Relaxed structures from a DFT study of an interstitial O2 molecule in amorphous InGaZnO4 (cooled at 3 K/ps)

They can include metastable forms and reference structures, such as a clean host or a free molecule. Learned potentials proposed many of the starting structures, and made any amorphous part.

A periodic cell (Ga24In24O98Zn24, net moment 2 μB), relaxed in r2SCAN:
170
Lattice="12.8569 0 0 0 12.8569 0 0 0 12.8569" pbc="T T T"
O 3.876 12.679 0.085
Ga 2.562 1.195 0.24
Ga 9.632 7.402 0.155
In 8.07 2.983 0.252
O 9.793 9.196 0.252
Zn 2.417 11.163 0.342
O 1.154 12.708 0.333
Zn 10.236 0.034 0.567
O 6.459 4.496 0.737
O 6.653 9.312 0.694
O 10.952 6.343 0.889
Zn 12.819 6.867 0.901
O 3.848 7.167 0.866
Ga 4.673 4.086 0.985
O 8.014 6.886 1.012
Zn 4.366 9.033 0.976
In 5.585 0.598 1.104
O 0.097 8.786 1.087
O 4.191 2.243 1.191
Zn 0.368 3.579 1.201
O 1.13 5.367 1.325
Zn 7.548 10.967 1.352
In 11.143 10.198 1.482
O 7.214 1.739 1.725
O 1.564 2.074 1.687
O 9.351 3.994 1.73
O 9.291 11.653 1.773
O 11.297 0.797 2.04
O 2.827 10.238 2.027
Ga 6.799 8.154 2.199
In 0.411 0.26 2.316
Zn 10.459 2.47 2.347
O 6.055 11.809 2.252
In 7.751 5.236 2.413
Ga 10.857 5.323 2.469
O 3.967 4.592 2.585
O 12.847 11.067 2.723
O 11.872 3.768 2.815
O 5.052 8.828 2.808
In 1.236 9.173 2.798
In 4.179 6.753 3.003
In 3.08 2.584 3.104
Ga 1.279 5.698 3.088
O 6.315 6.571 3.142
O 8.065 9 3.236
In 4.445 10.972 3.216
O 3.507 0.086 3.419
O 12.357 6.298 3.432
O 2.165 7.292 3.358
O 10.855 9.434 3.399
Zn 9.587 12.661 3.407
Ga 7.438 2.219 3.461
O 9.479 6.09 3.508
O 9.201 1.755 3.796
Zn 9.718 8.015 3.77
O 7.028 3.945 3.902
O 1.694 4.14 4.027
O 0.897 1.072 4.296
O 6.366 1.247 4.577
Zn 12.766 3.739 4.746
Ga 7.682 10.013 4.681
In 11.903 10.628 4.707
O 8.45 11.701 4.807
O 11.01 12.555 4.803
O 0.491 8.93 4.866
O 5.913 10.732 4.877
Zn 6.117 5.349 4.972
O 3.732 2.624 5.104
O 4.246 6.01 5.098
In 2.512 12.754 5.187
O 3.247 10.511 5.327
Zn 3.033 4.467 5.445
In 12.509 7.056 5.383
Ga 12.409 0.659 5.491
Zn 9.745 2.48 5.474
Zn 9.355 5.923 5.496
O 0.802 11.521 5.58
O 10.505 7.542 5.662
Ga 5.422 2.317 5.751
O 11.772 2.449 5.785
In 6.712 12.424 5.88
O 0.338 5.254 6.114
Ga 1.639 9.844 6.065
O 9.324 4.159 6.207
O 7.471 6.252 6.198
O 5.248 8.328 6.235
O 8.085 9.067 6.195
Ga 4.773 10.059 6.256
Zn 9.738 12.105 6.43
O 5.84 3.936 6.548
Ga 3.982 6.912 6.741
O 2.517 8.099 6.809
O 11.023 10.613 6.757
Ga 6.848 7.809 7.024
Zn 9.925 8.976 6.975
O 5.907 1.102 7.096
O 9.601 1.238 7.061
O 2.886 0.282 7.16
O 3.063 5.09 7.335
O 12.381 0.268 7.359
In 7.736 4.515 7.494
O 5.359 11.186 7.549
O 8.061 11.903 7.513
O 10.916 5.851 7.657
O 0.696 9.839 7.709
In 11.342 2.125 7.919
Zn 4.572 3.939 8.042
O 11.393 4.783 7.985
Zn 1.385 0.922 8.134
In 1.108 4.954 8.085
O 5.293 6.599 8.078
Ga 12.338 11.276 8.101
In 7.929 1.007 8.371
Ga 1.644 8.373 8.435
In 4.513 0.337 8.536
O 0.489 2.68 8.484
O 0.558 6.957 8.679
O 7.321 8.452 8.701
O 7.509 2.953 8.787
O 10.184 8.328 8.769
O 3.826 2.358 8.938
In 7.009 10.676 8.934
O 8.611 5.672 9.005
O 1.044 12.223 9.324
Ga 8.719 7.437 9.418
O 2.823 9.4 9.365
Zn 11.718 7.455 9.566
O 6.39 12.802 9.577
O 10.551 2.945 9.694
O 11.466 11.233 9.707
O 5.199 4.502 9.932
Ga 5.147 6.365 9.891
Ga 2.307 11.054 9.93
O 1.511 4.541 10.159
O 3.785 12.092 10.201
O 8.872 0.55 10.264
Zn 9.816 4.718 10.306
O 11.479 5.724 10.444
Zn 6.834 3.506 10.466
O 5.691 10.014 10.511
O 3.561 6.99 10.643
O 8.371 10.356 10.582
In 0.392 2.64 10.658
In 3.431 3.466 10.657
Zn 4.107 8.846 10.721
O 11.981 1.066 10.944
Ga 10.221 1.604 10.915
In 10.342 10 11.006
O 11.829 8.582 11.097
Ga 7.246 0.422 11.152
O 6.227 7.074 11.18
Ga 0.19 5.415 11.297
O 8.862 7.48 11.285
In 12.753 12.063 11.281
O 2.22 1.996 11.486
O 8.307 4.385 11.524
O 1.372 10.553 11.515
In 7.207 8.936 11.596
Ga 4.891 11.469 11.593
O 6.615 2.04 11.774
O 1.163 6.852 12.003
Zn 0.595 8.848 11.977
O 12.649 3.858 12.236
Zn 7.219 5.866 12.263
Ga 2.988 6.372 12.34
O 3.886 10.032 12.301
O 3.62 4.614 12.397
O 6.509 12.133 12.389
O 9.661 1.689 12.649
O 11.218 11.422 12.552

A periodic cell (Ga24In24O98Zn24, net moment 2 μB), relaxed in HSE06:
170
Lattice="12.8569 0 0 0 12.8569 0 0 0 12.8569" pbc="T T T"
O 3.879 12.704 0.091
In 8.067 2.981 0.248
Ga 9.633 7.407 0.151
Ga 2.563 1.208 0.259
O 9.827 9.193 0.26
Zn 2.428 11.188 0.358
O 1.164 12.73 0.363
Zn 10.254 0.045 0.584
O 6.459 4.501 0.73
O 6.682 9.312 0.68
O 10.949 6.341 0.881
Zn 12.815 6.864 0.893
O 3.843 7.171 0.86
Ga 4.68 4.093 0.974
O 8.02 6.889 1.001
Zn 4.342 9.035 0.971
In 5.58 0.598 1.117
O 0.104 8.781 1.099
O 4.198 2.254 1.217
Zn 0.362 3.583 1.2
O 1.119 5.367 1.331
Zn 7.556 10.971 1.356
In 11.153 10.203 1.489
O 7.199 1.751 1.722
O 1.575 2.089 1.71
O 9.334 3.993 1.727
O 9.302 11.661 1.781
O 11.319 0.822 2.036
O 2.832 10.228 2.029
Ga 6.801 8.165 2.188
O 6.051 11.803 2.238
In 0.41 0.261 2.324
Zn 10.454 2.479 2.37
In 7.742 5.246 2.392
Ga 10.846 5.328 2.456
O 3.957 4.622 2.561
O 12.853 11.065 2.721
O 11.858 3.784 2.821
O 5.058 8.838 2.793
In 1.241 9.178 2.796
In 4.182 6.769 2.991
In 3.075 2.66 3.09
Ga 1.276 5.713 3.084
O 6.309 6.581 3.109
O 8.052 9.008 3.242
In 4.457 10.961 3.218
O 2.171 7.3 3.336
O 12.355 6.296 3.431
O 10.859 9.451 3.401
Zn 9.572 12.659 3.424
O 3.535 0.013 3.471
Ga 7.444 2.236 3.453
O 9.47 6.104 3.477
O 9.2 1.762 3.804
Zn 9.714 8.033 3.765
O 7.019 3.96 3.873
O 1.686 4.17 4.043
O 0.894 1.025 4.302
O 6.403 1.261 4.591
Ga 7.67 10.014 4.689
In 11.915 10.627 4.704
Zn 12.754 3.766 4.765
O 8.436 11.699 4.82
O 11.011 12.542 4.803
O 0.494 8.909 4.858
O 5.909 10.739 4.891
Zn 6.113 5.346 4.969
O 3.758 2.653 5.055
O 4.252 6.032 5.092
In 2.499 12.706 5.195
Zn 3.057 4.48 5.439
In 12.487 7.056 5.361
O 3.239 10.483 5.365
Ga 12.396 0.66 5.488
Zn 9.751 2.468 5.5
Zn 9.308 5.921 5.451
O 10.496 7.524 5.643
O 0.803 11.481 5.587
Ga 5.423 2.313 5.74
O 11.781 2.444 5.803
In 6.708 12.428 5.883
O 0.312 5.281 6.143
Ga 1.634 9.809 6.072
O 9.283 4.161 6.172
O 7.452 6.252 6.204
O 8.086 9.057 6.186
O 5.25 8.337 6.255
Ga 4.775 10.065 6.272
Zn 9.732 12.087 6.434
O 5.84 3.927 6.543
Ga 3.991 6.919 6.742
O 11.021 10.599 6.75
O 2.518 8.086 6.834
Ga 6.85 7.816 7.025
Zn 9.93 8.952 6.967
O 2.893 0.302 7.146
O 5.885 1.089 7.08
O 9.616 1.225 7.081
O 12.387 0.242 7.349
O 3.066 5.08 7.327
In 7.736 4.514 7.487
O 8.047 11.912 7.516
O 10.903 5.791 7.62
O 5.365 11.18 7.563
O 0.682 9.816 7.71
In 11.36 2.072 7.943
Zn 4.581 3.932 8.047
O 11.348 4.745 7.96
Zn 1.385 0.895 8.133
In 1.132 4.982 8.085
O 5.279 6.604 8.087
Ga 12.329 11.251 8.096
In 7.935 1.004 8.375
Ga 1.64 8.372 8.448
In 4.512 0.341 8.53
O 0.482 2.648 8.51
O 0.574 6.949 8.713
O 10.185 8.268 8.739
O 7.33 8.458 8.694
O 7.492 2.943 8.758
In 7.01 10.683 8.941
O 3.844 2.353 8.956
O 8.587 5.66 9.01
O 1.04 12.207 9.332
Ga 8.713 7.426 9.416
O 2.792 9.405 9.394
Zn 11.721 7.456 9.589
O 6.389 12.812 9.569
O 10.535 2.918 9.681
O 11.456 11.235 9.702
O 5.194 4.504 9.935
Ga 5.148 6.362 9.894
Ga 2.307 11.063 9.96
O 1.518 4.529 10.138
O 3.792 12.093 10.196
O 8.861 0.554 10.264
Zn 9.819 4.708 10.302
Zn 6.85 3.513 10.447
O 11.483 5.715 10.447
O 5.703 10.022 10.515
O 8.381 10.336 10.574
In 0.409 2.62 10.665
In 3.435 3.465 10.656
O 3.581 7.001 10.659
Zn 4.111 8.864 10.716
Ga 10.218 1.596 10.916
O 11.982 1.064 10.954
In 10.341 10.013 11.026
Ga 7.233 0.445 11.144
O 11.841 8.626 11.082
O 6.249 7.074 11.16
Ga 0.201 5.403 11.276
O 8.872 7.495 11.282
In 12.736 12.056 11.268
O 2.231 2.012 11.506
O 8.312 4.379 11.526
O 1.366 10.58 11.541
In 7.208 8.932 11.584
Ga 4.897 11.481 11.591
O 6.624 2.06 11.764
O 1.162 6.837 12
Zn 0.589 8.861 11.995
O 12.675 3.85 12.22
Zn 7.232 5.868 12.256
Ga 2.989 6.372 12.337
O 3.894 10.053 12.298
O 3.626 4.616 12.387
O 6.496 12.161 12.379
O 9.645 1.681 12.641
O 11.225 11.425 12.558

A periodic cell (Ga24In24O98Zn24, charge -1, net moment 1 μB), relaxed in r2SCAN:
170
Lattice="12.8569 0 0 0 12.8569 0 0 0 12.8569" pbc="T T T"
O 3.833 12.675 0.137
Ga 9.6 7.375 0.183
Ga 2.528 1.2 0.265
In 7.997 2.993 0.255
O 9.722 9.173 0.27
Zn 2.38 11.152 0.389
O 1.126 12.699 0.356
Zn 10.174 12.849 0.566
O 6.425 4.508 0.734
O 6.601 9.296 0.724
O 10.91 6.322 0.935
Zn 12.781 6.833 0.902
O 3.806 7.167 0.89
Ga 4.645 4.1 0.978
O 7.976 6.877 1.04
Zn 4.324 9.028 1.011
Zn 0.384 3.578 1.136
O 0.042 8.754 1.109
In 5.529 0.589 1.157
O 4.164 2.258 1.199
O 1.072 5.369 1.403
Zn 7.481 10.953 1.383
In 11.091 10.161 1.491
O 7.152 1.742 1.737
O 1.538 2.067 1.713
O 9.277 3.988 1.738
O 9.224 11.627 1.783
O 11.238 0.734 2.059
O 2.766 10.227 2.071
Zn 10.355 2.412 2.213
Ga 6.736 8.143 2.236
In 0.362 0.227 2.311
O 5.983 11.784 2.286
In 7.7 5.236 2.45
Ga 10.81 5.282 2.513
O 3.953 4.595 2.587
O 11.818 3.669 2.666
O 12.786 11.041 2.733
O 4.989 8.822 2.845
In 1.173 9.144 2.824
In 4.099 6.739 3.038
In 3.095 2.637 3.114
Ga 1.144 5.673 3.187
O 6.245 6.561 3.158
O 8.006 8.977 3.277
In 4.374 10.962 3.269
O 3.443 0.112 3.416
O 2.076 7.264 3.369
O 10.801 9.381 3.389
Zn 9.537 12.636 3.413
Ga 7.38 2.216 3.479
O 12.236 6.207 3.548
O 9.426 6.035 3.559
O 9.144 1.727 3.765
Zn 9.656 7.966 3.796
O 6.938 3.934 3.904
O 1.615 4.052 3.987
O 0.779 1.133 4.285
Zn 12.825 3.095 4.307
O 6.284 1.248 4.582
Ga 7.617 9.997 4.718
In 11.829 10.568 4.71
O 8.388 11.691 4.822
O 10.949 12.494 4.816
O 0.453 8.952 4.912
O 5.856 10.73 4.915
Zn 6.054 5.343 5.009
O 4.167 5.988 5.126
In 2.509 0.013 5.211
O 3.622 2.625 5.165
O 3.215 10.577 5.334
Zn 9.73 2.405 5.445
Zn 2.76 4.588 5.546
In 12.459 7.013 5.503
O 0.751 11.619 5.512
Ga 12.385 0.504 5.566
Zn 9.411 5.875 5.594
O 11.752 2.351 5.727
O 10.458 7.58 5.655
Ga 5.337 2.321 5.765
In 6.662 12.425 5.897
O 0.974 5.639 6.069
Ga 1.604 9.926 6.054
O 9.269 4.067 6.188
O 7.457 6.235 6.216
O 5.246 8.309 6.19
O 8.032 9.073 6.238
Ga 4.711 10.025 6.293
Zn 9.698 12.101 6.449
O 5.823 3.92 6.559
Ga 3.959 6.914 6.77
O 10.979 10.59 6.777
O 2.612 8.252 6.869
Zn 9.866 8.957 6.992
O 5.843 1.089 7.099
O 9.607 1.237 7.093
Ga 6.809 7.782 7.063
O 2.832 0.236 7.21
O 11.242 5.712 7.261
O 12.318 0.225 7.425
In 7.728 4.487 7.488
O 3.152 5.13 7.482
O 8.026 11.905 7.528
O 5.315 11.149 7.589
O 0.71 9.949 7.713
O 11.823 4.643 7.765
In 11.326 2.319 7.862
Zn 4.583 3.902 8.069
In 1.127 5.139 8.123
O 5.311 6.685 8.107
Ga 12.252 11.275 8.131
Zn 1.324 0.868 8.183
In 7.943 0.999 8.4
Ga 1.674 8.491 8.451
In 4.493 0.321 8.565
O 0.477 2.569 8.552
O 7.32 8.454 8.732
O 7.475 2.936 8.793
O 0.619 7.095 8.81
O 10.162 8.323 8.781
O 3.86 2.335 8.984
O 8.603 5.658 8.989
In 6.984 10.662 8.956
Ga 8.709 7.413 9.429
O 2.832 9.482 9.427
Zn 11.7 7.456 9.542
O 1.019 12.264 9.46
O 6.386 12.791 9.588
O 10.549 2.932 9.736
O 11.438 11.21 9.754
Ga 5.129 6.378 9.904
O 5.181 4.52 9.953
Ga 2.29 11.102 10.031
O 1.504 4.549 10.15
O 8.848 0.56 10.317
Zn 9.82 4.712 10.255
O 3.782 12.128 10.269
O 11.478 5.715 10.382
Zn 6.815 3.523 10.465
O 5.679 10.021 10.559
O 8.347 10.354 10.613
In 0.345 2.617 10.656
In 3.391 3.474 10.656
O 3.542 7.01 10.658
Zn 4.098 8.857 10.758
Ga 10.196 1.617 10.97
In 10.309 9.963 11.031
O 11.768 8.53 11.145
Ga 7.206 0.433 11.173
O 11.937 1.08 11.16
O 6.194 7.079 11.215
Ga 0.177 5.424 11.254
O 8.832 7.447 11.304
In 12.71 12.06 11.333
O 2.184 2.019 11.524
O 8.299 4.381 11.517
In 7.196 8.925 11.629
O 1.329 10.534 11.58
Ga 4.876 11.468 11.643
O 6.567 2.054 11.768
O 1.136 6.836 12.03
Zn 0.547 8.824 11.991
O 12.629 3.883 12.207
Zn 7.22 5.865 12.262
Ga 2.965 6.383 12.347
O 3.86 10.04 12.342
O 3.579 4.623 12.402
O 6.48 12.152 12.43
O 11.17 11.384 12.579
O 9.604 1.69 12.715

A periodic cell (Ga24In24O98Zn24, charge -1, net moment 1 μB), relaxed in HSE06:
170
Lattice="12.8569 0 0 0 12.8569 0 0 0 12.8569" pbc="T T T"
In 7.988 2.997 0.249
Ga 9.599 7.374 0.176
O 3.838 12.699 0.154
Ga 2.535 1.214 0.291
O 9.749 9.165 0.275
Zn 2.391 11.178 0.409
O 1.134 12.724 0.383
Zn 10.187 12.855 0.577
O 6.421 4.512 0.729
O 6.623 9.295 0.711
O 10.903 6.314 0.924
Zn 12.773 6.824 0.89
O 3.795 7.176 0.884
Ga 4.646 4.107 0.969
O 7.98 6.878 1.027
Zn 4.304 9.033 1.008
Zn 0.375 3.579 1.138
O 0.042 8.744 1.119
In 5.526 0.59 1.18
O 4.171 2.27 1.234
O 1.06 5.364 1.405
Zn 7.485 10.957 1.386
In 11.095 10.158 1.495
O 7.139 1.755 1.736
O 1.549 2.081 1.739
O 9.257 3.991 1.734
O 9.233 11.63 1.788
O 11.248 0.75 2.058
O 2.768 10.22 2.079
Zn 10.341 2.418 2.222
Ga 6.735 8.156 2.227
In 0.354 0.226 2.313
O 5.977 11.778 2.278
In 7.689 5.248 2.431
Ga 10.799 5.283 2.5
O 3.936 4.63 2.562
O 11.803 3.674 2.669
O 12.784 11.038 2.722
O 4.991 8.834 2.835
In 1.177 9.145 2.814
In 4.099 6.757 3.027
In 3.087 2.706 3.109
O 6.236 6.574 3.124
Ga 1.138 5.682 3.18
O 2.076 7.267 3.347
O 7.991 8.986 3.283
In 4.382 10.954 3.276
O 10.8 9.387 3.389
Zn 9.525 12.637 3.422
O 3.472 0.051 3.462
Ga 7.387 2.237 3.473
O 9.416 6.045 3.533
O 12.231 6.206 3.535
O 9.144 1.735 3.772
Zn 9.646 7.978 3.796
O 6.928 3.952 3.876
O 1.595 4.073 4.004
O 0.772 1.105 4.284
Zn 12.821 3.067 4.296
O 6.319 1.267 4.593
Ga 7.603 10.001 4.725
In 11.837 10.564 4.695
O 8.373 11.692 4.831
O 10.949 12.475 4.813
O 0.454 8.947 4.894
O 5.852 10.744 4.931
Zn 6.048 5.338 5.011
O 3.645 2.669 5.124
O 4.171 6.016 5.119
In 2.498 12.824 5.213
O 3.21 10.559 5.359
Zn 9.747 2.391 5.468
Zn 2.768 4.616 5.54
In 12.448 7.017 5.467
O 0.747 11.594 5.5
Ga 12.38 0.483 5.565
Zn 9.374 5.864 5.555
O 10.46 7.543 5.647
O 11.765 2.326 5.744
Ga 5.336 2.322 5.753
In 6.659 12.437 5.897
O 0.994 5.718 6.079
Ga 1.599 9.902 6.052
O 9.232 4.063 6.153
O 7.441 6.232 6.223
O 5.245 8.324 6.201
O 8.034 9.055 6.22
Ga 4.711 10.036 6.31
Zn 9.687 12.084 6.443
O 5.826 3.913 6.558
Ga 3.963 6.93 6.769
O 10.965 10.565 6.757
O 2.616 8.263 6.896
Zn 9.863 8.923 6.979
O 5.807 1.075 7.077
O 9.626 1.224 7.113
Ga 6.804 7.785 7.062
O 2.839 0.249 7.194
O 11.286 5.617 7.251
O 12.32 0.175 7.416
In 7.733 4.479 7.48
O 3.156 5.138 7.472
O 8.011 11.915 7.529
O 5.317 11.14 7.612
O 11.896 4.588 7.745
O 0.698 9.948 7.705
In 11.352 2.274 7.888
Zn 4.583 3.902 8.068
In 1.153 5.218 8.119
O 5.298 6.705 8.111
Ga 12.213 11.236 8.112
Zn 1.32 0.808 8.189
In 7.965 0.993 8.413
Ga 1.67 8.519 8.464
In 4.494 0.328 8.565
O 0.459 2.478 8.608
O 7.327 8.464 8.719
O 7.46 2.92 8.764
O 0.629 7.122 8.844
O 10.159 8.274 8.755
O 3.876 2.335 8.999
O 8.582 5.651 8.988
In 6.981 10.67 8.963
Ga 8.698 7.407 9.425
O 2.807 9.499 9.46
O 1.032 12.265 9.514
Zn 11.692 7.452 9.566
O 6.391 12.803 9.581
O 10.514 2.909 9.72
O 11.432 11.202 9.747
O 5.176 4.528 9.948
Ga 5.13 6.38 9.902
O 1.507 4.539 10.114
Ga 2.3 11.116 10.088
Zn 9.823 4.704 10.243
O 8.842 0.56 10.327
O 3.802 12.134 10.274
Zn 6.825 3.527 10.443
O 11.479 5.711 10.401
In 3.389 3.482 10.647
O 5.693 10.029 10.567
O 8.354 10.334 10.605
In 0.372 2.573 10.679
O 3.561 7.023 10.671
Zn 4.104 8.875 10.756
Ga 10.191 1.618 10.978
In 10.306 9.975 11.05
O 11.774 8.567 11.133
Ga 7.194 0.454 11.169
O 11.926 1.073 11.186
Ga 0.192 5.399 11.232
O 6.215 7.081 11.191
O 8.839 7.462 11.297
In 12.694 12.051 11.326
O 8.296 4.378 11.515
O 2.209 2.039 11.552
In 7.198 8.921 11.62
O 1.323 10.55 11.621
Ga 4.89 11.479 11.648
O 6.574 2.074 11.756
O 1.134 6.816 12.024
Zn 0.54 8.827 12.005
O 12.661 3.863 12.189
Zn 7.225 5.866 12.256
Ga 2.965 6.385 12.343
O 3.869 10.064 12.342
O 3.588 4.629 12.389
O 6.473 12.18 12.428
O 11.172 11.382 12.583
O 9.587 1.689 12.714

A periodic cell (Ga24In24O98Zn24, charge -2), relaxed in r2SCAN:
170
Lattice="12.8569 0 0 0 12.8569 0 0 0 12.8569" pbc="T T T"
Ga 9.6 7.369 0.165
O 3.827 12.729 0.237
Ga 2.492 1.274 0.318
In 7.811 2.879 0.267
O 9.639 9.17 0.264
Zn 2.396 11.227 0.506
O 1.117 12.776 0.456
Zn 10.139 0.005 0.558
O 6.585 9.248 0.706
O 6.343 4.485 0.766
Zn 12.773 6.863 0.792
O 10.905 6.305 0.907
O 3.833 7.164 0.85
Ga 4.564 4.115 0.997
O 8 6.83 1.041
Zn 4.359 9.024 0.994
Zn 0.234 3.618 1.11
O 0 8.761 1.095
Zn 7.423 11.034 1.243
O 4.013 2.311 1.337
O 1.031 5.372 1.353
In 10.992 10.134 1.511
O 1.417 2.186 1.723
O 9.098 3.843 1.664
In 5.163 0.506 1.762
O 6.917 1.651 1.779
O 9.204 11.615 1.784
O 11.184 0.844 2.01
O 2.773 10.185 2.106
Ga 6.797 8.1 2.198
Zn 10.316 2.502 2.26
In 0.279 0.311 2.362
O 5.967 11.586 2.369
In 7.754 5.195 2.469
O 3.83 4.697 2.584
Ga 10.93 5.492 2.59
O 11.745 3.815 2.735
O 12.668 11.081 2.657
O 5.029 8.749 2.834
In 1.125 9.176 2.786
In 4.155 6.783 3.048
In 2.842 2.881 3.146
Ga 1.205 5.796 3.087
O 6.295 6.517 3.144
O 2.142 7.342 3.332
O 8.027 8.928 3.265
O 12.34 6.454 3.442
O 10.779 9.277 3.426
In 4.373 10.747 3.428
Zn 9.486 12.63 3.408
O 3.616 12.799 3.37
Ga 7.343 2.183 3.459
O 9.489 5.971 3.65
O 9.101 1.712 3.767
O 6.979 3.899 3.938
Zn 9.564 7.953 4.077
O 1.511 4.271 4.152
O 0.835 1.275 4.257
O 6.272 1.178 4.568
Zn 12.585 3.481 4.556
In 11.777 10.605 4.626
Ga 7.601 9.992 4.663
O 8.361 11.688 4.815
O 10.947 12.518 4.782
O 0.492 9.097 4.872
Zn 6.11 5.321 4.996
O 5.855 10.583 5.038
In 2.616 0.306 5.138
O 3.569 2.363 5.062
O 4.246 6.008 5.14
O 0.809 11.787 5.249
In 12.544 7.124 5.442
O 3.269 10.468 5.353
Ga 12.428 0.525 5.536
Zn 9.634 2.259 5.487
Zn 2.638 4.973 5.584
Ga 5.303 2.253 5.728
O 11.672 2.251 5.71
Zn 9.759 5.611 5.685
O 11.859 4.994 5.813
O 10.547 7.467 5.818
Ga 1.557 10.252 5.93
In 6.578 12.324 5.918
O 8.248 8.955 6.046
O 7.61 6.123 6.141
O 5.461 8.185 6.149
O 1.364 6.359 6.235
Zn 9.678 12.097 6.439
O 5.777 3.853 6.503
O 9.41 3.886 6.506
Ga 4.587 9.766 6.5
O 10.987 10.57 6.729
Ga 4.184 6.837 6.867
Ga 7.053 7.733 6.925
Zn 9.952 8.928 7.032
O 5.749 1.007 7.07
O 9.6 1.161 7.138
O 2.773 0.173 7.193
O 3.184 8.403 7.204
O 12.049 4.702 7.253
O 12.404 0.083 7.36
In 7.675 4.503 7.516
O 3.19 5.111 7.514
O 7.977 11.834 7.506
O 0.823 10.047 7.609
O 5.233 11.029 7.664
In 11.188 2.716 7.764
Zn 4.586 3.821 8.065
In 1.117 5.327 8.1
O 5.545 6.452 8.114
Ga 12.217 11.231 8.073
Zn 1.243 0.842 8.166
In 7.902 0.955 8.383
Ga 1.789 8.604 8.386
In 4.433 0.26 8.581
O 0.319 2.502 8.566
O 7.408 8.45 8.609
O 7.36 2.898 8.729
O 0.662 7.272 8.816
O 10.216 8.367 8.843
O 8.68 5.675 8.945
O 3.814 2.284 8.975
In 6.94 10.636 8.974
Ga 8.743 7.423 9.42
Zn 11.76 7.504 9.593
O 6.365 12.756 9.583
O 10.454 2.976 9.731
O 2.642 9.538 9.669
O 1.083 12.453 9.675
O 11.57 11.093 9.757
Ga 5.184 6.317 9.906
O 5.143 4.46 9.982
O 1.497 4.557 10.069
O 11.551 5.674 10.219
Ga 2.272 11.209 10.226
O 8.812 0.508 10.264
Zn 9.806 4.755 10.31
Zn 6.806 3.483 10.438
O 3.83 12.145 10.369
In 0.281 2.577 10.629
In 3.349 3.451 10.635
O 3.603 7.012 10.613
O 5.682 9.969 10.587
O 8.362 10.28 10.57
Zn 4.081 8.882 10.768
Ga 10.099 1.627 10.932
In 10.322 9.939 11.025
Ga 7.185 0.393 11.197
Ga 0.208 5.418 11.191
O 6.253 7.026 11.201
O 11.829 1.12 11.27
O 8.868 7.405 11.287
O 11.725 8.447 11.281
In 12.667 12.122 11.399
O 8.259 4.335 11.519
O 2.125 2.06 11.565
In 7.214 8.887 11.633
O 6.501 2.023 11.683
O 1.285 10.626 11.75
Ga 4.916 11.485 11.741
O 1.158 6.846 11.976
Zn 0.552 8.886 11.975
O 12.588 3.909 12.152
Zn 7.203 5.796 12.297
Ga 2.993 6.399 12.298
O 3.529 4.616 12.394
O 3.851 10.084 12.378
O 6.556 12.051 12.445
O 9.405 1.591 12.643
O 11.111 11.369 12.569
